Relaxed structures: amorphous Ga28Ge16Te56

A learned potential made each cell by melting and quenching, and DFT then relaxed it at 0 K.

A cell of the glass, with its volume free (Ga28Ge16Te56), relaxed in r2SCAN+rVV10:
100
Lattice="14.7218 0 0 0 14.7218 0 0 0 14.7218" pbc="T T T"
Te 6.424 7.589 0.234
Ge 10.866 3.829 0.317
Ge 1.139 13.999 0.263
Te 10.194 8.905 0.799
Ge 5.857 1.339 0.898
Ga 11.824 13.211 0.896
Ga 2.441 9.511 1.216
Te 14.327 12.087 1.259
Ge 8.719 3.01 1.386
Ge 12.128 5.703 1.35
Ge 6.262 3.766 1.578
Te 14.691 8.533 1.557
Te 12.098 0.929 1.673
Te 3.145 5.383 1.684
Te 1.922 1.238 1.838
Ge 4.23 7.773 1.765
Te 14.173 4.188 2.08
Ge 7.89 8.625 2.347
Ga 8.591 14.325 2.38
Te 10.082 12.204 2.532
Ga 0.789 6.324 2.658
Te 8.62 5.99 2.961
Te 5.951 14.378 3.073
Te 2.846 11.033 3.44
Ga 0.606 12.537 3.63
Ga 11.262 6.058 3.692
Te 9.32 1.806 3.794
Ge 1.106 0.154 4.071
Te 5.153 7.975 4.237
Te 11.709 8.509 4.597
Ga 6.883 1.495 4.823
Ge 6.797 5.993 4.892
Te 14.088 1.866 4.978
Te 7.856 10.637 4.994
Te 1.067 7.113 5.238
Ga 1.471 9.741 5.321
Te 5.464 3.711 5.455
Te 13.904 11.323 5.53
Te 11.399 4.173 5.568
Ga 9.524 8.968 6.098
Te 9.404 12.727 6.055
Te 2.757 0.131 6.245
Ga 13.412 7.658 6.475
Te 8.203 6.815 6.97
Ga 0.209 0.73 7.127
Te 6.508 0.29 7.201
Ge 12.823 5.439 7.305
Te 11.087 0.614 7.435
Te 2.955 10.09 7.429
Ge 14.512 13.038 7.48
Te 3.994 6.955 7.701
Ge 2.195 12.545 7.671
Ga 5.976 2.788 8.084
Te 0.49 4.585 8.154
Te 6.274 10.667 8.31
Ga 8.782 11.643 8.368
Ga 6.266 7.944 8.536
Te 10.379 9.588 8.455
Ga 8.741 0.814 8.635
Te 14.173 9.064 8.551
Te 8.2 3.248 9.333
Te 11.25 5.816 9.423
Te 3.804 3.122 9.451
Te 0.094 1.623 9.582
Ga 12.415 0.509 9.689
Te 13.215 12.583 9.739
Ga 4.322 5.606 9.929
Te 3.053 13.386 10.018
Ga 13.231 7.401 10.311
Te 9.047 13.374 10.32
Ge 0.23 5.674 10.61
Ga 5.184 11.639 10.556
Te 6.643 6.521 10.69
Ga 0.738 12.666 11.261
Ga 11.566 4.049 11.402
Te 5.917 0.737 11.594
Te 10.904 1.495 11.684
Ga 6.788 13.053 11.738
Te 2.497 6.358 11.829
Te 8.713 9.268 11.78
Te 4.343 9.495 11.886
Te 0.588 10.365 12.319
Te 13.983 4.051 12.423
Te 12.527 8.331 12.648
Te 14.601 14.643 12.787
Te 9.531 4.979 12.982
Te 2.293 2.288 13.204
Ga 10.121 7.526 13.239
Te 11.487 12.486 13.167
Ga 6.537 9.597 13.25
Te 5.952 4.134 13.613
Ga 4.399 0.779 13.658
Ga 3.383 4.567 13.749
Ga 2.734 10.542 13.721
Ga 9.576 10.892 13.787
Ge 12.481 2.109 14.045
Te 7.153 11.979 14.244
Ge 13.897 6.522 14.361
Te 3.506 12.996 14.512
Te 8.357 0.728 14.691

A cell of the glass, with its volume free (Ga28Ge16Te56), relaxed in r2SCAN+rVV10:
100
Lattice="14.7774 0 0 0 14.7774 0 0 0 14.7774" pbc="T T T"
Ga 12.785 14.52 0.007
Te 6.819 3.3 0.144
Ga 4.384 4.383 0.129
Te 3.674 12.5 0.16
Ga 7.121 0.63 0.422
Ga 10.044 9.045 0.444
Te 8.581 11.311 0.412
Te 9.757 0.927 0.78
Te 7.947 7.483 1.012
Te 2.614 2.736 1.102
Ga 0.546 4.61 1.051
Te 0.266 10.359 1.746
Te 1.594 6.89 1.795
Te 0.456 14.728 1.825
Te 11.719 12.409 2.079
Te 13.224 3.727 2.296
Te 5.276 5.769 2.475
Te 5.026 9.603 2.579
Ge 7.701 9.619 2.74
Ge 6.222 14.654 2.696
Ga 7.118 3.901 2.771
Te 11.33 8.473 2.771
Ga 14.241 12.547 2.86
Ga 10.352 14.442 3.072
Ga 9.254 6.792 3.223
Ga 14.113 1.624 3.478
Ge 3.372 3.569 3.641
Te 3.869 13.669 3.577
Ge 10.048 10.799 3.671
Te 9.456 4.275 3.751
Te 5.756 2.065 4.153
Te 8.105 13.604 4.221
Ge 5.273 7.618 4.436
Ga 4.269 11.26 4.488
Te 2.202 9.561 4.617
Te 11.851 0.903 4.89
Te 1.554 1.837 5.03
Te 7.8 8.008 5.154
Te 14.607 12.787 5.466
Te 1.764 6.052 5.673
Te 13.278 8.648 6.022
Ge 5.209 14.238 6.23
Ge 3.568 7.976 6.397
Ga 0.446 10.419 6.359
Te 10.323 11.376 6.454
Te 5.623 4.555 6.64
Te 13.372 4.265 6.723
Te 5.645 11.441 6.715
Ga 1.247 3.664 6.844
Ge 12.2 13.538 6.761
Ga 14.48 6.649 7.25
Te 2.673 14.246 7.46
Te 9.721 3.055 7.929
Ga 11.807 9.761 7.939
Ga 6.957 3.039 8.293
Ga 3.539 11.946 8.31
Te 1.587 10.298 8.682
Te 9.735 13.939 8.67
Te 6.231 0.559 8.859
Ge 4.388 5.359 8.904
Te 10.516 7.639 9.015
Te 6.188 8.135 8.966
Ga 12.214 4.063 9.087
Te 2.309 3.384 9.227
Ge 3.538 7.881 9.188
Ga 3.673 1.074 9.322
Te 13.854 14.762 9.402
Te 14.747 6.985 9.795
Ge 10.186 1.385 9.972
Te 12.966 10.824 9.958
Ga 11.74 13.071 10.176
Ge 8.632 5.081 10.344
Ge 12.54 1.992 10.447
Ge 12.345 6.142 10.391
Te 6.078 4.096 10.589
Te 4.709 11.681 10.631
Te 8.618 10.738 10.707
Ge 1.064 13.353 10.867
Ga 6.894 8.737 11.403
Ga 10.066 8.668 11.448
Ge 3.736 9.289 11.553
Te 2.742 0.62 11.79
Te 8.932 2.701 11.908
Te 8.413 6.816 12.421
Te 10.839 13.805 12.51
Ga 4.288 13.404 12.63
Te 1.333 9.382 12.733
Ga 8.698 12.336 12.802
Te 6.798 14.325 12.791
Te 3.973 5.904 12.916
Te 13.132 2.114 13.001
Ga 12.394 6.274 12.954
Te 14.404 12.817 13.069
Te 0.104 5.272 13.205
Te 11.929 8.963 13.297
Te 5.554 9.597 13.428
Ga 10.784 2.879 13.834
Ga 1.875 7.1 14.005
Ga 1.384 11.439 14.445
Te 10.809 5.273 14.738

A cell of the glass, with its volume free (Ga28Ge16Te56), relaxed in r2SCAN+rVV10:
100
Lattice="14.652 0 0 0 14.652 0 0 0 14.652" pbc="T T T"
Te 9.598 12.474 0.32
Ga 1.181 8.634 0.467
Te 13.26 13.235 0.705
Te 2.088 11.129 0.917
Ge 8.506 5.12 0.976
Ge 13.744 5.495 1.597
Ga 7.613 11.585 1.749
Te 1.702 4.323 1.796
Ge 11.497 11.421 1.949
Te 5.028 2.717 1.96
Ge 9.447 0.099 2.102
Te 12.483 1.738 2.42
Te 10.178 6.417 2.547
Te 4.664 7.814 2.571
Ge 0.354 12.384 2.64
Te 6.746 13.932 2.57
Ge 7.034 4.176 2.707
Te 0.253 7.883 2.832
Te 1.662 14.616 3.029
Ga 2.48 6.433 3.275
Ge 12.953 4.007 3.623
Te 8.226 9.921 3.606
Te 8.639 2.682 4.124
Ga 5.79 5.834 4.102
Te 10.672 13.07 4.055
Ge 10.512 4.531 4.37
Ga 5.867 9.314 4.422
Ga 12.503 0.28 4.568
Te 14.276 11.161 4.883
Te 4.435 11.801 5.075
Ga 6.301 13.698 5.144
Ga 2.825 14.187 5.248
Te 14.646 3.132 5.425
Te 3.493 5.016 5.37
Te 4.825 1.231 5.466
Te 12.988 7.209 5.886
Te 6.65 7.396 6.133
Ge 13.958 13.534 6.066
Te 2.628 8.921 6.197
Te 11.088 1.79 6.437
Te 9.678 5.392 6.946
Te 8.153 13.388 7.012
Ga 13.584 4.825 7.085
Ga 4.159 6.974 7.087
Ga 0.406 8.069 7.272
Te 10.297 9.806 7.324
Te 1.463 13.994 7.423
Ge 3.504 11.264 7.699
Ga 8.912 1.164 7.777
Ga 11.14 7.441 7.84
Ga 4.91 1.478 8.088
Ge 11.538 3.819 8.106
Te 6.143 10.343 8.075
Te 7.055 2.955 8.181
Te 12.313 13.296 8.248
Te 0.879 5.849 8.547
Te 3.003 3.118 8.677
Ga 12.195 10.724 8.861
Te 0.021 9.891 9.134
Ga 6.516 12.8 9.068
Te 4.279 14.001 9.381
Te 4.685 6.565 9.677
Ge 8.871 10.798 9.91
Te 9.851 0.865 10.203
Te 13.912 2.09 10.247
Ga 5.501 9.025 10.273
Te 11.644 6.772 10.387
Ge 11.055 3.337 10.597
Ge 14.603 7.517 10.615
Ga 13.406 14.233 10.609
Ge 7.479 2.059 11.019
Te 7.959 8.521 11.108
Ge 2.719 2.639 11.211
Ga 2.437 7.316 11.224
Te 11.213 11.123 11.302
Te 8.558 4.533 11.362
Te 3.692 10.57 11.359
Te 7.623 12.887 11.454
Te 0.983 12.977 11.479
Te 1.134 4.675 11.961
Ga 11.517 8.71 12.224
Ga 2.184 0.529 12.521
Ga 5.427 12.109 12.629
Te 4.714 3.746 12.696
Te 11.908 14.455 12.813
Ga 13.371 2.038 12.884
Te 14.143 9.277 13.119
Ga 7.867 8.726 13.746
Ga 9.445 3.773 13.773
Ga 0.177 11.788 13.755
Te 8.296 1.354 13.929
Te 12.074 4.073 13.909
Te 3.259 7.503 13.898
Te 4.275 14.222 13.9
Ga 2.681 4.923 14.067
Ga 5.756 1.85 14.268
Te 0.77 1.535 14.425
Te 6.675 6.54 14.479
Te 10.356 8.662 14.528
Te 5.998 10.436 14.64

A cell of the glass, with its volume free (Ga28Ge16Te56), relaxed in r2SCAN+rVV10:
100
Lattice="14.612 0 0 0 14.612 0 0 0 14.612" pbc="T T T"
Te 7.347 10.232 0.047
Ge 0.862 9.752 0.082
Te 12.378 9.049 0.212
Ga 4.163 12.78 0.314
Te 10.936 2.777 0.527
Te 6.124 5.954 0.592
Ge 0.778 5.256 0.712
Te 3.44 10.283 0.913
Ga 3.607 1.903 0.973
Te 2.035 14.33 0.963
Ga 8.304 14.491 1.318
Ga 12.035 0.62 1.515
Te 7.58 2.407 1.833
Te 8.618 6.466 1.776
Te 13.187 5.242 2.028
Te 6.034 13.308 2.229
Ga 7.915 8.998 2.289
Te 2.54 3.93 2.354
Ge 5.3 1.249 2.639
Ga 4.76 5.37 2.859
Te 14.221 11.351 2.864
Te 1.509 8.015 3.004
Te 10.256 14.128 3.004
Te 14.002 1.518 3.118
Te 9.766 10.476 3.248
Ge 2.231 10.989 3.327
Te 5.556 9.391 3.697
Te 2.626 13.712 3.751
Ga 3.901 7.335 3.92
Ga 14.187 6.534 4.065
Ga 14.557 13.703 4.134
Te 10.592 4.3 4.31
Te 12.306 8.226 4.628
Te 6.34 4.394 4.812
Ga 5.621 1.843 5.007
Ga 12.781 2.969 5.145
Te 7.873 0.684 5.624
Ga 9.038 9.815 5.631
Ge 14.453 10.138 5.607
Ga 10.707 6.514 5.804
Te 0.202 4.688 5.891
Te 8.231 7.358 5.859
Te 2.73 11.134 6.022
Te 7.228 11.789 6.089
Ga 9.55 2.716 6.197
Ga 5.251 10 6.312
Te 13.487 12.668 6.321
Te 3.268 6.835 6.469
Te 3.517 2.073 6.581
Te 11.668 1.292 6.73
Ga 4.507 4.538 6.762
Te 10.67 10.278 7.745
Ga 14.014 6.247 7.95
Ge 5.347 8.101 7.899
Ga 7.851 1.089 8.297
Te 8.39 3.651 8.317
Te 11.42 5.856 8.269
Te 0.044 8.78 8.332
Ge 8.53 11.775 8.414
Ga 0.071 13.545 8.546
Te 14.565 1.527 8.605
Te 2.631 13.031 8.98
Te 9.75 13.977 8.996
Ge 7.718 7.901 9.142
Ga 4.244 2.021 9.285
Te 5.058 4.613 9.412
Ge 10.6 8.121 9.589
Te 3.542 8.666 9.786
Te 6.049 0.315 9.875
Ga 2.122 1.068 9.905
Te 6.845 10.418 9.855
Te 0.525 5.071 10.119
Ga 3.002 6.091 10.297
Te 12.931 12.565 10.258
Ge 12.996 8.683 10.395
Te 11.858 1.797 11.263
Ga 2.521 12.531 11.596
Te 6.985 7.163 11.72
Ge 14.031 6.898 11.818
Te 10.06 10.785 11.819
Te 1.309 10.272 12.076
Ga 13.331 14.358 12.092
Te 8.349 3.643 12.217
Ge 12.95 10.467 12.159
Te 1.35 0.175 12.348
Te 11.631 5.786 12.311
Ge 4.768 8.765 12.322
Te 4.934 12.73 12.502
Ga 8.712 8.807 12.929
Ga 9.82 1.649 12.976
Te 3.414 6.36 12.951
Te 4.473 2.407 13.24
Ga 12.603 3.46 13.227
Te 8.55 13.986 13.384
Te 0.509 3.276 13.651
Ge 1.072 7.291 13.863
Ga 6.663 3.42 14.153
Ge 10.457 7.504 14.151
Ge 10.133 11.825 14.387
Te 12.732 13.326 14.416

A cell of the glass, with its volume free (Ga28Ge16Te56), relaxed in r2SCAN+rVV10:
100
Lattice="14.7578 0 0 0 14.7578 0 0 0 14.7578" pbc="T T T"
Ge 8.25 8.806 0.004
Ge 12.871 5.372 0.359
Ge 11.2 14.621 0.513
Te 0.254 0.241 0.615
Te 8.645 13.72 0.598
Te 6.016 7.492 0.848
Ga 4.583 1.537 0.929
Te 6.866 2.737 1.04
Ge 11.011 3.801 1.026
Ga 11.322 10.53 1.216
Ga 4.419 9.632 1.741
Ga 0.013 12.485 1.719
Te 13.074 8.678 1.998
Te 9.015 9.895 2.217
Te 14.668 4.464 2.272
Te 12.136 12.794 2.347
Te 3.867 4.972 2.38
Te 11.418 1.691 2.58
Ga 14.142 1.865 2.641
Te 9.441 5.216 2.64
Te 5.573 11.721 2.751
Te 2.464 8.641 3.05
Te 3.442 0.742 3.072
Ge 8.432 2.465 3.465
Ge 3.871 3.063 4.104
Ga 3.951 6.839 4.112
Ga 13.951 9.842 4.204
Te 0.772 11.962 4.197
Te 8.277 14.288 4.283
Ge 11.143 5.027 4.713
Ga 13.653 5.106 4.668
Te 6.475 7.48 4.831
Te 14.637 0.977 5.006
Te 6.349 3.206 5.136
Ga 5.487 11.611 5.325
Te 14.376 7.531 5.61
Te 11.75 10.491 5.663
Ga 6.443 0.675 5.813
Ge 0.168 3.397 6.028
Te 10.393 2.895 6.078
Ga 2.639 3.56 6.152
Te 4.368 13.847 6.289
Te 10.193 6.87 6.383
Te 2.852 6.229 6.484
Te 3.587 10.032 6.524
Ga 8.938 13.655 6.738
Ge 4.95 7.744 6.881
Te 7.594 11.324 7.078
Ge 12.333 8.313 7.35
Ga 12.899 12.022 7.467
Te 11.404 14.254 7.507
Te 0.68 12.464 7.807
Ga 9.755 4.676 7.889
Te 3.862 2.463 8.121
Te 7.49 0.614 8.276
Ga 6.005 13.147 8.313
Te 14.167 2.965 8.47
Te 7.214 4.894 8.456
Ga 3.968 10.25 9.177
Te 5.22 7.863 9.493
Ga 1.757 2.825 9.565
Te 9.691 8.675 9.725
Ga 7.695 7.117 9.833
Te 12.323 11.107 9.905
Te 11.257 4.768 10.12
Ga 11.204 13.578 10.094
Ga 0.233 11.43 10.185
Te 1.82 9.213 10.354
Te 4.97 12.209 10.481
Te 2.271 5.172 10.724
Te 1.932 0.601 10.948
Ge 7.886 3.955 11.021
Te 13.483 7.684 10.999
Ga 4.801 0.291 11.128
Te 8.836 13.684 11.089
Te 12.869 0.539 11.241
Ga 10.956 7.187 11.5
Ga 11.621 2.815 11.912
Te 5.603 2.895 11.858
Ga 0.158 5.84 12.122
Te 7.38 6.284 12.334
Te 0.675 12.521 12.558
Ga 3.892 4.587 12.79
Ga 3 8.562 12.757
Te 7.232 10.384 12.99
Te 13.83 3.664 13.196
Ge 4.885 6.847 13.166
Ga 9.121 12.184 13.196
Te 11.472 10.997 13.368
Ga 2.32 0.82 13.493
Ge 13.029 13.652 13.522
Te 9.634 2.933 13.628
Ge 7.527 0.967 13.772
Te 4.569 14.243 14.03
Te 10.4 7.273 14.105
Ge 13.986 8.801 14.088
Te 1.299 7.041 14.238
Te 3.346 10.715 14.266
Te 2.642 3.149 14.618
Ge 0.666 10.849 14.634

A cell of the glass, with its volume free (Ga28Ge16Te56), relaxed in r2SCAN+rVV10:
100
Lattice="14.6759 0 0 0 14.6759 0 0 0 14.6759" pbc="T T T"
Te 3.504 12.658 0.012
Ga 1.024 7.382 0.24
Ge 9.704 8.335 0.749
Ga 1.267 2.954 0.838
Te 6.442 6.018 0.78
Te 13.957 11.821 0.845
Ga 1.134 13.754 0.805
Ge 6.298 12.15 1.341
Te 13.494 3.571 1.418
Ga 8.639 4.486 1.394
Ga 4.056 5.204 1.714
Te 9.431 11.463 1.696
Te 10.72 6.069 1.904
Ga 11.727 12.72 2.215
Ge 7.585 7.979 2.334
Te 14.517 7.869 2.601
Te 11.533 0.598 2.7
Te 3.137 2.929 2.805
Te 5.686 9.812 2.775
Ge 8.665 14.642 2.781
Te 7.515 2.629 2.865
Te 0.984 0.025 3.173
Ga 0.083 12.273 3.428
Te 5.816 13.607 3.59
Ge 14.11 5.418 3.777
Te 2.482 11.181 3.79
Te 3.768 6.754 3.909
Ga 1.918 8.614 4.147
Ga 1.834 4.875 4.275
Ga 10.161 6.396 4.493
Te 12.474 11.768 4.583
Te 7.628 6.845 4.697
Ga 6.406 11.397 4.908
Te 10.874 3.884 5.064
Ga 8.609 2.505 5.252
Ge 11.839 14.578 5.379
Te 8.878 10.833 5.488
Te 8.971 14.603 5.549
Te 14.255 2.083 5.587
Te 11.584 8.168 5.771
Ge 13.76 6.767 5.901
Ga 3.089 12.451 6.253
Te 3.519 0.402 6.385
Te 6.495 3.32 6.598
Te 1.036 8.545 6.69
Te 2.602 4.387 6.817
Te 0.52 12.544 7.066
Ga 0.987 0.478 7.157
Te 5.066 11.093 7.175
Ga 0.261 3.484 7.643
Ga 11.123 4.253 7.652
Ga 2.462 6.73 8.033
Ga 8.902 11.334 8.013
Te 11.409 12.501 8.215
Te 13.397 5.489 8.26
Te 4.915 7.653 8.262
Te 10.962 1.818 8.398
Ge 5.646 1.346 8.524
Te 9.491 6.035 8.558
Ga 7.61 4.312 8.75
Te 13.177 9.153 9.235
Ga 13.757 11.645 9.155
Te 8.134 13.592 9.253
Te 0.649 1.687 9.549
Ge 5.596 5.403 9.534
Te 8.123 9.337 9.567
Te 4.004 3.228 9.824
Ga 12.738 1.919 10.233
Te 7.849 2.36 10.541
Te 1.626 6.202 10.543
Ga 4.458 9.07 10.577
Te 2.215 10.502 10.569
Ge 10.452 13.112 10.598
Te 4.201 14.17 10.781
Ga 0.42 8.522 10.868
Ge 10.471 8.566 10.924
Ge 6.347 10.516 11.187
Ga 6.517 12.978 11.307
Te 14.309 12.874 11.359
Ge 12.306 14.549 11.487
Ge 9.932 4.589 11.695
Te 12.771 4.021 11.827
Ga 5.717 3.138 11.879
Ga 3.687 7.314 12.026
Te 5.909 5.838 12.101
Te 10.818 10.998 12.237
Te 9.469 7 12.952
Ge 3.683 0.199 13.249
Te 13.958 8.437 13.254
Ge 1.473 10.568 13.292
Te 7.876 13.968 13.291
Te 1.133 1.013 13.606
Te 6.871 9.772 13.626
Ga 8.761 11.586 13.813
Te 12.102 0.134 14.003
Ga 12.055 2.753 14.05
Te 9.392 3.047 14.027
Te 5.212 2.077 14.189
Te 2.297 5.122 14.332
Te 3.257 8.702 14.354
